Relaxed structures from a DFT study of monolayer H-WTe2 on a polar monolayer of α-In2Se3; 2×2 on √3×√3 cells, rotated by 30°, the polar layer strained to fit

They can include metastable forms, forms that only their symmetry keeps from distorting, and reference structures, such as a clean host or a free molecule. Many lattices were held, and may come from another functional.

A free-standing sheet (2 Te and 1 W atoms), relaxed in r2SCAN+rVV10 with the lattice free:
3
Lattice="3.0664 -1.7704 0 3.0664 1.7704 0 0 0 18" pbc="T T F"
Te 0 0 7.2
W 2.044 0 9
Te 0 0 10.8

A free-standing sheet (2 Te and 1 W atoms), relaxed in rev-vdW-DF2 with the lattice free:
3
Lattice="3.0577 -1.7654 0 3.0577 1.7654 0 0 0 18" pbc="T T F"
Te 0 0 7.18
W 2.038 0 9
Te 0 0 10.82

A free-standing sheet (2 In and 3 Se atoms), relaxed in rev-vdW-DF2:
5
Lattice="3.5308 -2.0385 0 3.5308 2.0385 0 0 0 21" pbc="T T F"
Se 0 0 7.1
In 2.354 0 8.356
Se 2.354 0 10.895
In 4.708 0 12.573
Se 0 0 13.9

A free-standing sheet (6 In, 9 Se, 8 Te and 4 W atoms), loosely relaxed in rev-vdW-DF2:
27
Lattice="6.1155 -3.5308 0 6.1155 3.5308 0 0 0 28" pbc="T T F"
Se 8.151 -2.353 7.013
Se 6.118 1.179 7.013
Se 10.193 1.174 7.013
In 0 0 8.265
In 4.077 0 8.257
In 8.154 0 8.263
Se 0 0 10.816
Se 4.077 0 10.803
Se 8.154 0 10.813
In 2.038 -1.177 12.474
In 6.116 -1.177 12.474
In 4.077 2.354 12.474
Se 4.076 -2.345 13.819
Se 2.046 1.174 13.819
Se 6.109 1.172 13.819
Te 7.122 -1.757 17.33
Te 4.077 0 17.314
Te 10.192 -0.015 17.33
Te 7.148 1.772 17.33
W 3.069 -1.767 19.148
W 6.111 0.011 19.148
W 3.051 1.757 19.148
W 0 0 19.151
Te 7.129 -1.76 20.969
Te 4.077 0 20.971
Te 10.191 -0.008 20.969
Te 7.142 1.768 20.969

A free-standing sheet (6 In, 9 Se, 8 Te and 4 W atoms), loosely relaxed in rev-vdW-DF2:
27
Lattice="6.1155 -3.5308 0 6.1155 3.5308 0 0 0 28" pbc="T T F"
Se 0 0 6.994
Se 4.077 0 7.006
Se 8.154 0 6.994
In 6.12 -1.179 8.246
In 10.193 -1.172 8.246
In 8.15 2.352 8.246
Se 2.042 -1.176 10.795
Se 6.113 -1.175 10.795
Se 4.076 2.35 10.795
In 8.142 -2.348 12.46
In 6.127 1.184 12.46
In 10.193 1.164 12.46
Se 0 0 13.821
Se 4.077 0 13.769
Se 8.154 0 13.82
Te 7.134 -1.767 17.315
Te 4.077 0 17.345
Te 10.194 0 17.315
Te 7.134 1.767 17.315
W 9.169 -1.759 19.146
W 0 0 19.141
W 6.123 0 19.146
W 9.169 1.759 19.146
Te 7.134 -1.767 20.967
Te 4.077 0 20.962
Te 10.195 0 20.967
Te 7.133 1.767 20.967

A free-standing sheet (6 In, 9 Se, 8 Te and 4 W atoms), relaxed in r2SCAN+rVV10:
27
Lattice="6.1327 -3.5407 0 6.1327 3.5407 0 0 0 28" pbc="T T F"
Se 2.046 -1.18 7.048
Se 6.131 -1.179 7.048
Se 4.088 2.358 7.048
In 8.175 -2.36 8.251
In 6.135 1.182 8.251
In 10.222 1.178 8.251
Se 8.17 -2.357 10.77
Se 6.139 1.184 10.77
Se 10.222 1.173 10.77
In 0 0 12.439
In 4.088 0 12.404
In 8.177 0 12.436
Se 2.059 -1.173 13.725
Se 6.119 -1.171 13.725
Se 4.087 2.344 13.725
Te 7.168 -1.777 17.35
Te 4.088 0 17.336
Te 10.221 0.014 17.35
Te 7.143 1.763 17.35
W 3.06 -1.762 19.148
W 0 0 19.15
W 6.129 -0.009 19.148
W 3.077 1.771 19.148
Te 7.162 -1.773 20.948
Te 10.22 0.007 20.948
Te 7.149 1.766 20.948
Te 4.088 0 20.95

A free-standing sheet (6 In, 9 Se, 8 Te and 4 W atoms), loosely relaxed in rev-vdW-DF2:
27
Lattice="6.1155 -3.5308 0 6.1155 3.5308 0 0 0 28" pbc="T T F"
Se 2.04 -1.176 6.981
Se 6.114 -1.176 6.981
Se 4.077 2.352 6.981
In 0 0 8.307
In 4.077 0 8.311
In 8.154 0 8.308
Se 8.151 -2.353 9.986
Se 6.118 1.179 9.986
Se 10.193 1.174 9.986
In 8.153 -2.353 12.527
In 6.117 1.178 12.527
In 10.193 1.176 12.527
Se 2.045 -1.174 13.791
Se 6.11 -1.173 13.791
Se 4.076 2.347 13.791
Te 4.077 0 17.349
Te 7.148 -1.773 17.366
Te 10.192 0.015 17.366
Te 7.122 1.758 17.366
W 3.052 -1.758 19.182
W 0 0 19.186
W 6.112 -0.009 19.182
W 3.068 1.767 19.182
Te 7.141 -1.767 21.003
Te 4.077 0 21.005
Te 10.191 0.007 21.003
Te 7.13 1.761 21.003

A free-standing sheet (6 In, 9 Se, 8 Te and 4 W atoms), loosely relaxed in rev-vdW-DF2:
27
Lattice="6.1155 -3.5308 0 6.1155 3.5308 0 0 0 28" pbc="T T F"
Se 0 0 6.951
Se 4.077 0 6.957
Se 8.154 0 6.952
In 8.153 -2.353 8.281
In 6.117 1.178 8.281
In 10.192 1.175 8.281
Se 6.119 -1.179 9.959
Se 10.193 -1.173 9.959
Se 8.151 2.352 9.959
In 6.126 -1.184 12.5
In 10.193 -1.164 12.5
In 8.143 2.348 12.5
Se 4.077 0 13.728
Se 0 0 13.779
Se 8.154 0 13.777
Te 7.134 -1.766 17.368
Te 4.077 0 17.392
Te 10.193 0 17.368
Te 7.134 1.766 17.368
W 9.17 -1.761 19.196
W 0 0 19.191
W 6.121 0 19.196
W 9.17 1.761 19.196
Te 7.134 -1.767 21.016
Te 4.077 0 21.013
Te 10.194 0 21.016
Te 7.134 1.767 21.016

A free-standing sheet (6 In, 9 Se, 8 Te and 4 W atoms), relaxed in r2SCAN+rVV10:
27
Lattice="6.1327 -3.5407 0 6.1327 3.5407 0 0 0 28" pbc="T T F"
Se 8.175 -2.36 7.015
Se 6.134 1.181 7.015
Se 10.221 1.178 7.015
In 2.044 -1.181 8.302
In 6.133 -1.181 8.302
In 4.089 2.361 8.302
Se 0 0 9.979
Se 4.088 0 9.956
Se 8.177 0 9.976
In 0 0 12.493
In 4.088 0 12.465
In 8.177 0 12.49
Se 4.087 -2.346 13.695
Se 2.058 1.174 13.695
Se 6.121 1.171 13.695
Te 7.144 -1.764 17.386
Te 4.088 0 17.374
Te 10.221 -0.013 17.386
Te 7.166 1.777 17.386
W 3.075 -1.772 19.183
W 0 0 19.185
W 6.13 0.008 19.183
W 3.061 1.764 19.183
Te 7.15 -1.767 20.983
Te 4.088 0 20.984
Te 10.22 -0.006 20.983
Te 7.161 1.773 20.983

A free-standing sheet (6 In, 9 Se, 8 Te and 4 W atoms), relaxed in rev-vdW-DF2:
27
Lattice="6.1155 -3.5308 0 6.1155 3.5308 0 0 0 28" pbc="T T F"
Se 2.041 -1.176 7.017
Se 6.113 -1.175 7.017
Se 4.076 2.351 7.017
In 8.151 -2.353 8.265
In 6.118 1.179 8.265
In 10.193 1.173 8.265
Se 8.143 -2.348 10.814
Se 6.126 1.183 10.814
Se 10.193 1.164 10.814
In 4.077 0 12.436
In 0 0 12.5
In 8.154 0 12.499
Se 2.06 -1.165 13.821
Se 6.094 -1.164 13.821
Se 4.076 2.329 13.821
Te 7.15 -1.773 17.326
Te 4.077 0 17.309
Te 10.191 0.017 17.326
Te 7.121 1.756 17.326
W 3.05 -1.754 19.144
W 0 0 19.146
W 6.109 -0.012 19.144
W 3.072 1.766 19.144
Te 7.143 -1.769 20.964
Te 4.077 0 20.969
Te 10.191 0.009 20.964
Te 7.127 1.76 20.964

A free-standing sheet (6 In, 9 Se, 8 Te and 4 W atoms), relaxed in rev-vdW-DF2:
27
Lattice="6.1155 -3.5308 0 6.1155 3.5308 0 0 0 28" pbc="T T F"
Se 8.152 -2.353 6.978
Se 6.117 1.178 6.978
Se 10.193 1.175 6.978
In 6.117 -1.178 8.306
In 10.193 -1.175 8.306
In 8.153 2.353 8.306
Se 0 0 9.995
Se 4.077 0 9.966
Se 8.154 0 9.99
In 0 0 12.538
In 4.077 0 12.503
In 8.154 0 12.533
Se 4.075 -2.336 13.787
Se 2.055 1.17 13.787
Se 6.101 1.166 13.787
Te 7.123 -1.758 17.369
Te 4.077 0 17.355
Te 10.192 -0.014 17.369
Te 7.147 1.772 17.369
W 3.067 -1.767 19.186
W 0 0 19.188
W 6.112 0.009 19.186
W 3.052 1.758 19.186
Te 7.129 -1.761 21.006
Te 4.077 0 21.009
Te 10.191 -0.007 21.006
Te 7.141 1.768 21.006

A free-standing sheet (2 Te and 1 W atoms), relaxed in optB86b-vdW with the lattice free:
3
Lattice="3.0544 -1.7635 0 3.0544 1.7635 0 0 0 18" pbc="T T F"
Te 0 0 7.179
W 2.036 0 9
Te 0 0 10.821

A free-standing sheet (6 In, 9 Se, 8 Te and 4 W atoms), relaxed in optB86b-vdW:
27
Lattice="6.1088 -3.5269 0 6.1088 3.5269 0 0 0 28" pbc="T T F"
Se 2.039 -1.175 7.017
Se 6.107 -1.174 7.017
Se 4.072 2.349 7.017
In 8.142 -2.35 8.266
In 6.111 1.178 8.266
In 10.182 1.172 8.266
Se 8.134 -2.345 10.811
Se 6.12 1.182 10.811
Se 10.181 1.163 10.811
In 4.073 0 12.431
In 0 0 12.496
In 8.145 0 12.495
Se 2.058 -1.164 13.817
Se 6.087 -1.163 13.817
Se 4.072 2.326 13.817
Te 7.142 -1.771 17.325
Te 4.073 0 17.308
Te 10.18 0.017 17.325
Te 7.113 1.754 17.325
W 3.047 -1.752 19.144
W 0 0 19.146
W 6.102 -0.012 19.144
W 3.068 1.764 19.144
Te 7.135 -1.767 20.964
Te 4.073 0 20.97
Te 10.18 0.009 20.964
Te 7.119 1.758 20.964

A free-standing sheet (6 In, 9 Se, 8 Te and 4 W atoms), relaxed in optB86b-vdW:
27
Lattice="6.1088 -3.5269 0 6.1088 3.5269 0 0 0 28" pbc="T T F"
Se 8.144 -2.351 6.979
Se 6.11 1.177 6.979
Se 10.182 1.174 6.979
In 6.11 -1.177 8.307
In 10.181 -1.174 8.307
In 8.144 2.351 8.307
Se 0 0 9.994
Se 4.073 0 9.966
Se 8.145 0 9.99
In 0 0 12.535
In 4.073 0 12.5
In 8.145 0 12.53
Se 4.071 -2.334 13.784
Se 2.053 1.168 13.784
Se 6.094 1.165 13.784
Te 7.115 -1.756 17.366
Te 4.073 0 17.352
Te 10.181 -0.014 17.366
Te 7.14 1.77 17.366
W 3.064 -1.765 19.184
W 0 0 19.186
W 6.105 0.009 19.184
W 3.048 1.756 19.184
Te 7.122 -1.759 21.005
Te 4.073 0 21.007
Te 10.18 -0.007 21.005
Te 7.133 1.766 21.005
